Relaxed structures from a DFT study of interstitial O at the coherent twin boundary on (111) in Si (Fd-3m)

They can include metastable forms, forms that only their symmetry keeps from distorting, and reference structures, such as a clean host or a free molecule. Many lattices were held, and may come from another functional. Learned potentials proposed many of the starting structures, and made any amorphous part.

A periodic cell with the fault and a point defect at one site (1 O and 288 Si atoms), relaxed in r2SCAN:
289
Lattice="11.54 -6.6626 0 0 13.3252 0 0 0 37.7229" pbc="T T T"
Si 5.758 -3.324 2.309
Si 9.613 -3.327 2.315
Si 0.002 -0.001 2.32
Si 3.855 0.002 2.315
Si 7.695 -0.001 2.329
Si 1.93 3.335 2.315
Si 5.787 3.34 2.307
Si 9.617 3.324 2.315
Si 0.002 6.646 2.309
Si 3.848 6.662 2.329
Si 7.689 6.664 2.315
Si 1.926 9.986 2.315
Si 7.678 -4.432 3.077
Si 1.932 -1.115 3.088
Si 5.772 -1.11 3.113
Si 9.618 -1.112 3.113
Si 0.002 2.228 3.088
Si 3.868 2.231 3.073
Si 7.696 2.22 3.113
Si 9.612 5.548 3.088
Si 1.926 5.551 3.113
Si 5.772 5.553 3.113
Si 0.002 8.863 3.077
Si 3.848 8.883 3.113
Si 7.666 -4.425 5.419
Si 1.935 -1.117 5.435
Si 0.002 2.231 5.435
Si 3.883 2.239 5.415
Si 9.61 5.546 5.436
Si 0.003 8.848 5.419
Si 5.772 -1.11 5.472
Si 9.618 -1.113 5.472
Si 7.698 2.22 5.471
Si 1.927 5.55 5.471
Si 5.773 5.553 5.471
Si 3.848 8.883 5.472
Si 1.962 1.13 6.144
Si 9.586 -5.534 6.154
Si 0.002 11.066 6.154
Si 3.848 -2.221 6.257
Si 7.695 -2.222 6.256
Si 5.773 1.111 6.255
Si 9.621 1.109 6.256
Si 0.003 4.439 6.257
Si 3.851 4.44 6.255
Si 7.697 4.441 6.257
Si 1.925 7.771 6.256
Si 5.773 7.774 6.256
Si 1.976 1.138 8.468
Si 9.57 7.798 8.48
Si 0.001 11.048 8.481
Si 3.846 -2.22 8.616
Si 7.7 -2.226 8.617
Si 5.766 1.107 8.617
Si 9.62 1.114 8.617
Si 0.002 4.436 8.616
Si 3.844 4.436 8.617
Si 7.698 4.442 8.616
Si 1.924 7.777 8.617
Si 5.777 7.77 8.617
Si 0.007 0.001 8.985
Si 9.623 -3.352 9.398
Si 5.771 -3.332 9.405
Si 3.829 0.005 9.397
Si 7.695 -0.001 9.402
Si 1.921 3.309 9.397
Si 5.773 3.33 9.404
Si 9.632 3.342 9.398
Si 0.002 6.66 9.404
Si 3.848 6.661 9.402
Si 7.712 6.666 9.398
Si 1.912 10.005 9.398
O 0.041 0.023 10.594
Si 9.622 -3.352 11.788
Si 5.771 -3.332 11.782
Si 3.828 0.005 11.788
Si 7.695 -0.002 11.783
Si 1.921 3.308 11.788
Si 5.772 3.33 11.782
Si 9.631 3.342 11.787
Si 0.002 6.66 11.782
Si 3.848 6.66 11.783
Si 7.712 6.666 11.788
Si 1.911 10.005 11.787
Si 0.006 0.001 12.202
Si 3.845 -2.22 12.57
Si 7.699 -2.226 12.569
Si 5.765 1.106 12.569
Si 9.619 1.114 12.569
Si 0.002 4.436 12.569
Si 3.843 4.435 12.569
Si 7.697 4.441 12.57
Si 1.924 7.777 12.569
Si 5.776 7.769 12.569
Si 1.976 1.138 12.718
Si 9.569 7.798 12.705
Si 0.001 11.047 12.705
Si 3.848 -2.222 14.929
Si 7.694 -2.223 14.93
Si 5.772 1.11 14.93
Si 9.62 1.108 14.93
Si 0.002 4.439 14.929
Si 3.85 4.44 14.93
Si 7.696 4.441 14.929
Si 1.924 7.771 14.93
Si 5.772 7.773 14.93
Si 9.585 -5.535 15.032
Si 1.961 1.13 15.042
Si 0.002 11.066 15.032
Si 5.771 -1.11 15.715
Si 9.617 -1.113 15.714
Si 7.697 2.219 15.715
Si 1.926 5.549 15.714
Si 9.609 5.545 15.749
Si 5.772 5.552 15.715
Si 3.847 8.882 15.714
Si 7.665 -4.425 15.767
Si 1.934 -1.118 15.751
Si 0.001 2.23 15.751
Si 3.882 2.239 15.771
Si 0.002 8.847 15.766
Si 7.677 -4.433 18.109
Si 1.931 -1.116 18.098
Si 5.771 -1.111 18.073
Si 9.617 -1.113 18.073
Si 0.001 2.227 18.098
Si 3.867 2.23 18.112
Si 7.696 2.219 18.073
Si 1.925 5.55 18.073
Si 9.611 5.547 18.097
Si 5.772 5.552 18.073
Si 0.001 8.862 18.109
Si 3.847 8.882 18.073
Si 5.757 -3.325 18.877
Si 9.612 -3.328 18.871
Si 0.001 -0.001 18.865
Si 3.854 0.001 18.871
Si 7.694 -0.002 18.857
Si 1.929 3.334 18.871
Si 5.786 3.338 18.879
Si 9.616 3.323 18.87
Si 0.001 6.645 18.876
Si 3.848 6.661 18.857
Si 7.688 6.663 18.871
Si 1.925 9.985 18.871
Si 5.763 -3.329 21.226
Si 9.615 -3.33 21.223
Si 0.001 -0.002 21.218
Si 3.851 -0.001 21.222
Si 7.694 -0.002 21.212
Si 1.926 3.332 21.222
Si 5.779 3.334 21.228
Si 9.616 3.327 21.222
Si 0.001 6.652 21.226
Si 3.847 6.661 21.212
Si 7.691 6.661 21.222
Si 1.925 9.989 21.222
Si 7.691 -2.221 22.001
Si 1.925 1.109 21.999
Si 5.774 1.11 22.001
Si 9.617 1.105 22.001
Si 0.001 4.436 22.009
Si 3.85 4.442 22.001
Si 7.698 4.443 22.009
Si 1.924 7.768 22.001
Si 5.767 7.773 22.001
Si 9.616 7.772 21.999
Si 0.001 11.101 21.999
Si 3.843 11.105 22.009
Si 9.617 -5.554 24.352
Si 3.846 -2.222 24.358
Si 7.693 -2.221 24.353
Si 1.924 1.109 24.352
Si 5.772 1.109 24.353
Si 9.617 1.107 24.353
Si 0.001 4.438 24.358
Si 3.849 4.441 24.353
Si 7.696 4.441 24.359
Si 1.924 7.77 24.353
Si 5.769 7.772 24.353
Si 0.001 11.102 24.352
Si 5.77 -1.111 25.135
Si 9.617 -1.113 25.135
Si 0.001 2.217 25.135
Si 3.848 2.219 25.132
Si 7.695 2.219 25.135
Si 1.924 5.549 25.135
Si 5.771 5.551 25.135
Si 9.619 5.551 25.136
Si 0 8.881 25.132
Si 3.846 8.882 25.135
Si 7.693 8.882 25.132
Si 1.922 12.214 25.135
Si 7.694 -4.443 27.483
Si 1.924 -1.111 27.485
Si 5.771 -1.111 27.485
Si 9.617 -1.112 27.485
Si 0.001 2.219 27.485
Si 3.848 2.22 27.483
Si 7.695 2.22 27.485
Si 1.924 5.551 27.485
Si 5.771 5.551 27.485
Si 9.619 5.551 27.485
Si 0.001 8.882 27.483
Si 3.847 8.882 27.485
Si 5.771 -3.333 28.269
Si 9.617 -3.333 28.268
Si 0.001 -0.001 28.27
Si 3.847 -0.001 28.268
Si 7.694 -0.001 28.269
Si 1.924 3.329 28.268
Si 5.771 3.33 28.269
Si 9.618 3.33 28.268
Si 0.001 6.661 28.269
Si 3.847 6.661 28.269
Si 7.694 6.662 28.268
Si 1.923 9.993 28.268
Si 5.771 -3.333 30.64
Si 9.618 -3.333 30.639
Si 0.001 -0.001 30.639
Si 3.847 -0.001 30.639
Si 7.694 -0.001 30.639
Si 1.925 3.33 30.64
Si 5.771 3.33 30.64
Si 9.618 3.33 30.639
Si 0.001 6.662 30.64
Si 3.848 6.661 30.639
Si 7.695 6.662 30.639
Si 1.924 9.993 30.639
Si 7.695 -4.443 31.425
Si 1.924 -1.111 31.424
Si 5.771 -1.111 31.423
Si 9.617 -1.112 31.423
Si 0.001 2.219 31.424
Si 3.848 2.22 31.426
Si 7.695 2.22 31.423
Si 1.925 5.551 31.423
Si 5.771 5.552 31.423
Si 9.619 5.552 31.423
Si 0.001 8.882 31.425
Si 3.847 8.882 31.423
Si 7.694 -4.442 33.776
Si 1.923 -1.11 33.773
Si 5.77 -1.11 33.773
Si 9.617 -1.112 33.773
Si 0.001 2.218 33.773
Si 3.848 2.22 33.776
Si 7.695 2.22 33.773
Si 1.925 5.551 33.773
Si 5.771 5.552 33.773
Si 9.619 5.552 33.773
Si 0.001 8.882 33.776
Si 3.847 8.882 33.773
Si 3.846 -2.221 34.55
Si 7.697 4.442 34.55
Si 9.618 -5.553 34.557
Si 7.693 -2.22 34.555
Si 1.925 1.11 34.557
Si 5.773 1.11 34.555
Si 9.617 1.108 34.555
Si 0.001 4.439 34.55
Si 3.849 4.442 34.555
Si 1.925 7.771 34.555
Si 5.769 7.773 34.555
Si 0.001 11.103 34.557
Si 9.617 -5.552 36.91
Si 3.844 -2.219 36.899
Si 7.691 -2.219 36.907
Si 1.925 1.11 36.91
Si 5.774 1.111 36.907
Si 9.617 1.106 36.907
Si 0.001 4.437 36.9
Si 3.851 4.443 36.907
Si 7.699 4.444 36.899
Si 1.925 7.769 36.907
Si 5.768 7.774 36.907
Si 0.001 11.102 36.91
Si 5.764 -3.327 37.682
Si 9.616 -3.329 37.686
Si 0.001 -0.001 37.691
Si 3.851 0 37.686
Si 7.695 -0.001 37.696
Si 1.927 3.334 37.686
Si 5.78 3.336 37.681
Si 9.617 3.328 37.686
Si 0.001 6.653 37.682
Si 3.848 6.662 37.696
Si 7.691 6.663 37.686
Si 1.926 9.99 37.686

A periodic cell with the fault and a point defect at one site (1 O and 288 Si atoms), relaxed in r2SCAN:
289
Lattice="11.54 -6.6626 0 0 13.3252 0 0 0 37.7229" pbc="T T T"
Si 9.62 -3.359 2.336
Si 3.848 -0.026 2.34
Si 7.695 -0.026 2.336
Si 1.924 3.306 2.341
Si 5.769 3.303 2.336
Si 9.617 3.305 2.334
Si 0 6.631 2.329
Si 3.849 6.632 2.33
Si 7.694 6.636 2.336
Si 1.924 9.947 2.312
Si 5.772 9.968 2.335
Si 0.001 13.3 2.341
Si 5.773 -1.137 3.122
Si 9.618 -1.139 3.119
Si 0.003 2.198 3.133
Si 3.847 2.198 3.132
Si 7.694 2.195 3.118
Si 1.925 5.528 3.121
Si 5.771 5.524 3.119
Si 9.616 5.525 3.122
Si 0 8.849 3.11
Si 3.85 8.85 3.111
Si 7.696 8.857 3.119
Si 1.924 12.161 3.087
Si 1.924 12.126 5.428
Si 5.776 -1.14 5.478
Si 9.622 -1.146 5.475
Si 0.006 2.189 5.493
Si 3.843 2.188 5.492
Si 7.693 2.193 5.472
Si 11.535 2.178 5.464
Si 1.925 5.533 5.476
Si 5.767 5.517 5.474
Si 9.613 5.522 5.478
Si 3.854 8.841 5.465
Si 7.696 8.854 5.473
Si 1.925 1.008 6.192
Si 11.53 4.391 6.246
Si 3.859 11.055 6.247
Si 7.7 -2.252 6.265
Si 5.773 1.083 6.26
Si 9.612 1.077 6.258
Si 0.012 4.423 6.275
Si 3.838 4.422 6.274
Si 7.69 4.412 6.265
Si 5.777 7.739 6.259
Si 9.617 7.745 6.261
Si 1.925 7.751 6.264
Si 1.921 0.694 8.505
Si 7.714 -2.241 8.62
Si 11.501 -2.114 8.627
Si 5.755 1.092 8.611
Si 9.571 1.105 8.612
Si 11.494 4.317 8.598
Si 7.676 4.425 8.619
Si 3.887 4.538 8.627
Si 1.926 7.765 8.621
Si 5.815 7.767 8.613
Si 9.637 7.753 8.611
Si 3.893 10.988 8.598
O 1.891 2.136 9.227
Si 9.649 -3.338 9.417
Si 3.908 -0.153 9.376
Si 7.679 -0.021 9.407
Si 11.503 0.072 9.422
Si 5.745 3.324 9.418
Si 9.565 3.288 9.412
Si 11.479 6.499 9.375
Si 7.711 6.645 9.407
Si 3.885 6.726 9.422
Si 1.926 9.97 9.405
Si 5.821 9.952 9.411
Si 1.922 3.713 9.567
Si 0.013 0.018 11.745
Si 3.839 0.02 11.746
Si 5.778 -3.302 11.784
Si 9.629 -3.313 11.792
Si 7.698 0.02 11.781
Si 11.527 0.046 11.797
Si 5.764 3.35 11.793
Si 9.614 3.361 11.784
Si 3.866 6.708 11.797
Si 7.695 6.683 11.781
Si 1.926 10.01 11.781
Si 1.928 3.495 11.902
Si 1.926 1.19 12.5
Si 9.629 -5.541 12.558
Si 3.844 -2.192 12.565
Si 7.703 -2.198 12.574
Si 11.504 -2.152 12.635
Si 5.764 1.121 12.559
Si 9.608 1.148 12.581
Si 3.889 4.51 12.636
Si 7.689 4.465 12.574
Si 1.926 7.798 12.579
Si 5.785 7.811 12.582
Si 0.008 11.133 12.565
Si 9.626 -5.535 14.916
Si 3.847 -2.199 14.919
Si 7.697 -2.198 14.929
Si 1.927 1.146 14.875
Si 5.768 1.127 14.916
Si 9.614 1.136 14.934
Si 7.697 4.464 14.929
Si 1.927 7.795 14.932
Si 5.779 7.799 14.934
Si 0.006 11.126 14.919
Si 11.523 -2.181 14.971
Si 3.872 4.481 14.972
Si 7.705 -4.42 15.709
Si 1.926 -1.074 15.689
Si 5.77 -1.091 15.707
Si 9.603 -1.077 15.738
Si 0.006 2.242 15.7
Si 3.847 2.242 15.7
Si 7.689 2.242 15.709
Si 1.927 5.578 15.725
Si 5.791 5.586 15.739
Si 9.623 5.572 15.707
Si 0.003 8.907 15.71
Si 3.851 8.907 15.71
Si 7.701 -4.424 18.065
Si 1.927 -1.086 18.05
Si 5.771 -1.093 18.063
Si 9.611 -1.086 18.085
Si 0.006 2.236 18.058
Si 3.848 2.236 18.058
Si 7.692 2.239 18.065
Si 1.927 5.573 18.076
Si 5.782 5.577 18.085
Si 9.622 5.569 18.064
Si 0.003 8.903 18.065
Si 3.85 8.903 18.065
Si 5.775 -3.315 18.848
Si 9.623 -3.314 18.849
Si 0.005 0.017 18.847
Si 3.848 0.017 18.847
Si 1.927 3.347 18.848
Si 5.77 3.348 18.85
Si 9.618 3.348 18.847
Si 1.927 10.017 18.842
Si 7.688 0.021 18.859
Si 0.002 6.683 18.855
Si 3.851 6.683 18.856
Si 7.706 6.683 18.859
Si 5.774 -3.32 21.203
Si 9.622 -3.321 21.204
Si 0.004 0.011 21.203
Si 3.849 0.01 21.203
Si 7.692 0.013 21.211
Si 1.926 3.341 21.203
Si 5.771 3.342 21.205
Si 9.619 3.342 21.203
Si 0.003 6.676 21.209
Si 3.85 6.676 21.209
Si 7.701 6.676 21.211
Si 1.926 10.008 21.199
Si 9.623 -5.541 21.992
Si 3.85 -2.211 21.987
Si 7.697 -2.211 21.988
Si 1.926 1.12 21.989
Si 5.769 1.122 21.992
Si 9.618 1.121 21.99
Si 0.004 4.452 21.988
Si 3.848 4.452 21.989
Si 7.696 4.452 21.988
Si 1.926 7.787 21.989
Si 5.775 7.784 21.991
Si 0.002 11.115 21.987
Si 9.621 -5.547 24.346
Si 3.849 -2.216 24.342
Si 7.697 -2.216 24.343
Si 1.926 1.115 24.343
Si 5.771 1.115 24.346
Si 9.619 1.116 24.345
Si 0.003 4.447 24.343
Si 3.849 4.446 24.343
Si 7.696 4.446 24.343
Si 1.926 7.78 24.344
Si 5.774 7.778 24.345
Si 0.003 11.109 24.342
Si 7.697 -4.438 25.128
Si 1.926 -1.107 25.126
Si 5.772 -1.107 25.127
Si 9.619 -1.107 25.126
Si 0.004 2.225 25.128
Si 3.848 2.225 25.128
Si 7.695 2.225 25.127
Si 1.926 5.557 25.126
Si 5.773 5.556 25.127
Si 9.619 5.556 25.126
Si 0.002 8.888 25.127
Si 3.85 8.888 25.128
Si 7.696 -4.443 27.48
Si 1.926 -1.112 27.479
Si 5.773 -1.112 27.479
Si 9.62 -1.112 27.479
Si 0.003 2.22 27.48
Si 3.849 2.219 27.48
Si 7.696 2.219 27.48
Si 1.926 5.551 27.479
Si 5.773 5.55 27.479
Si 9.619 5.55 27.479
Si 0.003 8.882 27.48
Si 3.85 8.882 27.48
Si 5.773 -3.334 28.267
Si 9.62 -3.334 28.267
Si 0.003 -0.003 28.267
Si 3.849 -0.003 28.266
Si 7.696 -0.003 28.266
Si 1.926 3.329 28.266
Si 5.772 3.329 28.267
Si 9.619 3.329 28.266
Si 0.003 6.66 28.267
Si 3.85 6.66 28.266
Si 7.696 6.66 28.266
Si 1.926 9.992 28.267
Si 9.619 -3.341 30.64
Si 3.849 -0.01 30.64
Si 7.696 -0.009 30.64
Si 1.926 3.321 30.639
Si 5.773 3.322 30.641
Si 9.619 3.322 30.64
Si 0.003 6.653 30.64
Si 3.85 6.654 30.64
Si 7.696 6.654 30.64
Si 1.926 9.985 30.641
Si 5.773 9.985 30.641
Si 0.002 13.316 30.64
Si 5.773 -1.12 31.428
Si 9.62 -1.12 31.428
Si 0.003 2.211 31.427
Si 3.849 2.21 31.427
Si 7.696 2.211 31.427
Si 1.926 5.541 31.425
Si 5.773 5.542 31.428
Si 9.619 5.542 31.427
Si 0.002 8.874 31.427
Si 3.85 8.874 31.428
Si 7.696 8.874 31.428
Si 1.926 12.205 31.428
Si 5.773 -1.127 33.78
Si 9.619 -1.126 33.78
Si 0.002 2.204 33.78
Si 3.849 2.204 33.78
Si 7.695 2.205 33.78
Si 1.926 5.533 33.776
Si 5.772 5.536 33.781
Si 9.618 5.536 33.78
Si 0.002 8.868 33.78
Si 3.849 8.868 33.78
Si 7.696 8.868 33.78
Si 1.925 12.199 33.781
Si 7.696 -2.237 34.565
Si 1.926 1.094 34.566
Si 5.772 1.093 34.564
Si 9.619 1.094 34.564
Si 0.003 4.424 34.563
Si 3.849 4.424 34.563
Si 7.695 4.425 34.564
Si 1.926 7.753 34.557
Si 5.772 7.757 34.564
Si 9.619 7.756 34.564
Si 0.001 11.089 34.564
Si 3.849 11.089 34.564
Si 7.696 -2.243 36.92
Si 1.925 1.089 36.922
Si 5.772 1.088 36.919
Si 9.618 1.088 36.918
Si 0.002 4.417 36.917
Si 3.848 4.418 36.917
Si 7.694 4.42 36.919
Si 1.925 7.744 36.909
Si 5.772 7.751 36.919
Si 9.618 7.751 36.919
Si 0.001 11.084 36.919
Si 3.849 11.083 36.919
Si 9.62 -3.355 37.704
Si 3.849 -0.021 37.707
Si 7.695 -0.023 37.704
Si 1.925 3.309 37.707
Si 5.771 3.308 37.703
Si 9.618 3.309 37.702
Si 0.002 6.637 37.698
Si 3.849 6.638 37.699
Si 7.695 6.64 37.704
Si 1.925 9.962 37.687
Si 5.772 9.972 37.703
Si 0.001 13.305 37.707

A periodic cell with the fault and a point defect at one site (1 O and 288 Si atoms), relaxed in r2SCAN:
289
Lattice="11.54 -6.6626 0 0 13.3252 0 0 0 37.7229" pbc="T T T"
Si 9.585 -3.315 2.278
Si 3.856 -0.008 2.294
Si 7.694 -0.001 2.332
Si 11.537 -0.002 2.332
Si 1.922 3.341 2.294
Si 5.803 3.349 2.273
Si 9.616 3.328 2.332
Si 3.847 6.661 2.332
Si 7.691 6.662 2.332
Si 11.529 6.655 2.296
Si 1.923 9.956 2.277
Si 5.769 9.99 2.332
Si 11.506 -4.424 3.012
Si 3.883 2.24 3.002
Si 1.923 12.174 3.011
Si 7.695 -4.443 3.118
Si 5.77 -1.113 3.114
Si 9.616 -1.114 3.119
Si 7.691 2.22 3.118
Si 5.769 5.549 3.118
Si 9.615 5.55 3.114
Si 1.923 5.551 3.114
Si 0.001 8.883 3.118
Si 3.845 8.883 3.119
Si 11.492 -4.418 5.338
Si 3.898 2.248 5.325
Si 1.922 12.156 5.337
Si 5.772 -1.114 5.473
Si 9.625 -1.12 5.483
Si 7.683 2.214 5.482
Si 5.761 5.543 5.482
Si 9.614 5.548 5.473
Si 1.924 5.551 5.473
Si 0.001 8.891 5.482
Si 3.845 8.892 5.483
Si 7.702 8.876 5.482
Si 1.928 1.11 5.827
Si 9.638 -5.557 6.257
Si 3.838 -2.202 6.258
Si 7.696 -2.225 6.266
Si 5.746 1.106 6.257
Si 9.616 1.107 6.259
Si 0.014 4.42 6.258
Si 3.833 4.419 6.256
Si 7.69 4.437 6.266
Si 1.923 7.774 6.266
Si 5.77 7.77 6.259
Si 0.009 11.121 6.257
O 1.964 1.126 7.435
Si 9.64 -5.551 8.629
Si 3.833 -2.205 8.631
Si 7.691 -2.222 8.623
Si 5.746 1.111 8.629
Si 9.617 1.108 8.616
Si 0.01 4.417 8.63
Si 3.838 4.415 8.629
Si 7.697 4.44 8.623
Si 1.924 7.766 8.623
Si 5.771 7.77 8.616
Si 0.016 11.119 8.629
Si 1.929 1.109 9.042
Si 9.616 -3.333 9.421
Si 7.686 0.005 9.402
Si 11.539 -0.014 9.403
Si 5.773 3.33 9.422
Si 9.629 3.332 9.402
Si 3.851 6.648 9.402
Si 7.703 6.667 9.402
Si 1.925 9.988 9.421
Si 5.761 9.994 9.403
Si 11.496 6.634 9.545
Si 3.897 -0.032 9.557
Si 1.924 3.384 9.556
Si 5.773 -3.334 11.786
Si 9.623 -3.335 11.8
Si 7.698 -0.001 11.784
Si 5.771 3.328 11.8
Si 9.621 3.329 11.785
Si 0.003 6.661 11.785
Si 3.851 6.661 11.784
Si 7.697 6.661 11.785
Si 1.927 9.995 11.8
Si 3.88 -0.019 11.899
Si 1.927 3.364 11.898
Si 11.517 6.645 11.89
Si 7.696 -2.222 12.577
Si 11.525 -2.207 12.619
Si 1.928 1.109 12.623
Si 5.798 1.116 12.62
Si 9.62 1.109 12.574
Si 7.698 4.44 12.577
Si 3.869 4.457 12.619
Si 1.927 7.77 12.577
Si 5.774 7.771 12.574
Si 9.598 7.778 12.616
Si -0.001 11.08 12.616
Si 3.855 11.077 12.62
Si 7.696 -2.221 14.935
Si 9.621 1.109 14.933
Si 7.701 4.442 14.935
Si 1.928 7.769 14.935
Si 5.775 7.772 14.933
Si 9.609 -5.548 14.961
Si 11.533 -2.214 14.963
Si 1.928 1.109 14.968
Si 5.788 1.115 14.963
Si 3.863 4.449 14.963
Si 0.004 11.09 14.961
Si 3.853 11.089 14.963
Si 7.688 -4.437 15.731
Si 11.539 -4.44 15.734
Si 5.776 -1.112 15.728
Si 9.611 -1.105 15.732
Si 3.857 2.223 15.734
Si 7.709 2.226 15.733
Si 1.928 5.553 15.728
Si 5.785 5.557 15.733
Si 9.62 5.55 15.727
Si 0.005 8.871 15.731
Si 3.851 8.87 15.732
Si 1.928 12.207 15.734
Si 7.693 -4.439 18.083
Si 1.928 -1.114 18.084
Si 5.776 -1.112 18.081
Si 9.616 -1.108 18.084
Si 0.002 2.222 18.084
Si 3.854 2.222 18.084
Si 7.704 2.224 18.084
Si 1.928 5.553 18.081
Si 5.781 5.555 18.084
Si 9.621 5.551 18.08
Si 0.005 8.877 18.083
Si 3.852 8.876 18.084
Si 5.771 -3.332 18.865
Si 9.618 -3.33 18.863
Si 0.004 -0.001 18.862
Si 3.852 -0.001 18.862
Si 7.696 0.002 18.866
Si 1.928 3.331 18.862
Si 5.778 3.333 18.863
Si 9.626 3.331 18.866
Si 0.003 6.659 18.865
Si 3.853 6.658 18.866
Si 7.701 6.665 18.866
Si 1.928 9.989 18.863
Si 5.773 -3.331 21.217
Si 9.619 -3.33 21.215
Si 0.004 0 21.215
Si 3.852 0 21.214
Si 7.697 0.001 21.217
Si 1.928 3.331 21.214
Si 5.776 3.332 21.215
Si 9.623 3.332 21.217
Si 0.004 6.661 21.217
Si 3.852 6.661 21.217
Si 7.699 6.664 21.217
Si 1.928 9.992 21.215
Si 9.622 -5.551 21.997
Si 3.85 -2.221 21.997
Si 7.696 -2.22 21.997
Si 1.928 1.11 21.995
Si 5.773 1.111 21.997
Si 9.621 1.11 21.997
Si 0.004 4.44 21.997
Si 3.851 4.44 21.997
Si 7.699 4.442 21.997
Si 1.928 7.771 21.997
Si 5.774 7.773 21.997
Si 0.006 11.104 21.997
Si 9.62 -5.551 24.348
Si 3.849 -2.221 24.348
Si 7.696 -2.22 24.348
Si 1.927 1.111 24.347
Si 5.773 1.111 24.348
Si 9.62 1.111 24.349
Si 0.003 4.441 24.348
Si 3.85 4.441 24.348
Si 7.697 4.442 24.348
Si 1.927 7.773 24.348
Si 5.773 7.773 24.349
Si 0.004 11.105 24.348
Si 7.696 -4.441 25.129
Si 1.926 -1.11 25.129
Si 5.772 -1.11 25.129
Si 9.619 -1.111 25.128
Si 0.003 2.221 25.129
Si 3.849 2.221 25.129
Si 7.696 2.221 25.129
Si 1.926 5.552 25.129
Si 5.773 5.552 25.129
Si 9.62 5.553 25.129
Si 0.003 8.884 25.129
Si 3.849 8.884 25.129
Si 7.695 -4.441 27.478
Si 1.925 -1.11 27.478
Si 5.771 -1.11 27.478
Si 9.618 -1.11 27.478
Si 0.002 2.221 27.478
Si 3.849 2.221 27.478
Si 7.695 2.222 27.478
Si 1.925 5.552 27.478
Si 5.772 5.552 27.478
Si 9.619 5.553 27.479
Si 0.002 8.884 27.478
Si 3.848 8.884 27.478
Si 5.771 -3.331 28.262
Si 9.618 -3.331 28.264
Si 0.002 0.001 28.263
Si 3.847 0.001 28.262
Si 7.695 0.001 28.262
Si 1.925 3.331 28.262
Si 5.771 3.332 28.264
Si 9.618 3.331 28.262
Si 0.001 6.663 28.262
Si 3.848 6.663 28.262
Si 7.695 6.663 28.262
Si 1.925 9.994 28.264
Si 5.769 -3.332 30.633
Si 9.616 -3.331 30.635
Si 0.002 0.001 30.633
Si 3.845 0.001 30.633
Si 7.693 0.001 30.632
Si 1.923 3.329 30.633
Si 5.77 3.331 30.636
Si 9.617 3.331 30.632
Si -0.001 6.662 30.633
Si 3.847 6.662 30.632
Si 7.694 6.663 30.632
Si 1.923 9.993 30.635
Si 7.692 -4.441 31.418
Si 1.923 -1.111 31.42
Si 5.768 -1.109 31.413
Si 9.615 -1.109 31.418
Si -0.001 2.221 31.42
Si 3.847 2.221 31.42
Si 7.695 2.221 31.418
Si 1.923 5.55 31.413
Si 5.771 5.553 31.418
Si 9.619 5.553 31.413
Si -0.001 8.882 31.418
Si 3.847 8.882 31.418
Si 11.538 -4.442 33.771
Si 5.765 -1.109 33.76
Si 9.612 -1.109 33.768
Si 3.846 2.221 33.771
Si 7.695 2.222 33.768
Si 11.538 2.217 33.768
Si 1.922 5.547 33.76
Si 5.772 5.553 33.768
Si 9.62 5.554 33.76
Si 3.845 8.879 33.768
Si 7.689 8.884 33.768
Si 1.922 12.213 33.771
Si 7.684 -2.217 34.542
Si 11.536 -2.219 34.546
Si 5.772 1.11 34.547
Si 3.847 4.444 34.547
Si 7.7 4.446 34.541
Si 11.537 4.438 34.547
Si 1.922 7.763 34.542
Si 9.612 7.773 34.547
Si 3.847 11.1 34.546
Si 1.922 1.11 34.551
Si 9.615 1.11 34.555
Si 5.769 7.772 34.555
Si 7.678 -2.214 36.891
Si 11.533 -2.217 36.898
Si 1.922 1.109 36.903
Si 5.775 1.111 36.898
Si 9.615 1.109 36.911
Si 3.85 4.445 36.898
Si 7.707 4.449 36.889
Si 11.537 4.433 36.898
Si 1.922 7.755 36.891
Si 5.768 7.771 36.911
Si 9.608 7.774 36.898
Si 3.847 11.096 36.898
Si 9.598 -3.322 37.658
Si 3.852 -0.006 37.67
Si 7.692 -0.001 37.696
Si 11.537 -0.002 37.696
Si 1.921 3.338 37.67
Si 5.788 3.341 37.655
Si 9.616 3.329 37.695
Si 3.846 6.661 37.695
Si 7.692 6.662 37.695
Si 11.532 6.657 37.671
Si 1.922 9.972 37.658
Si 5.768 9.991 37.696
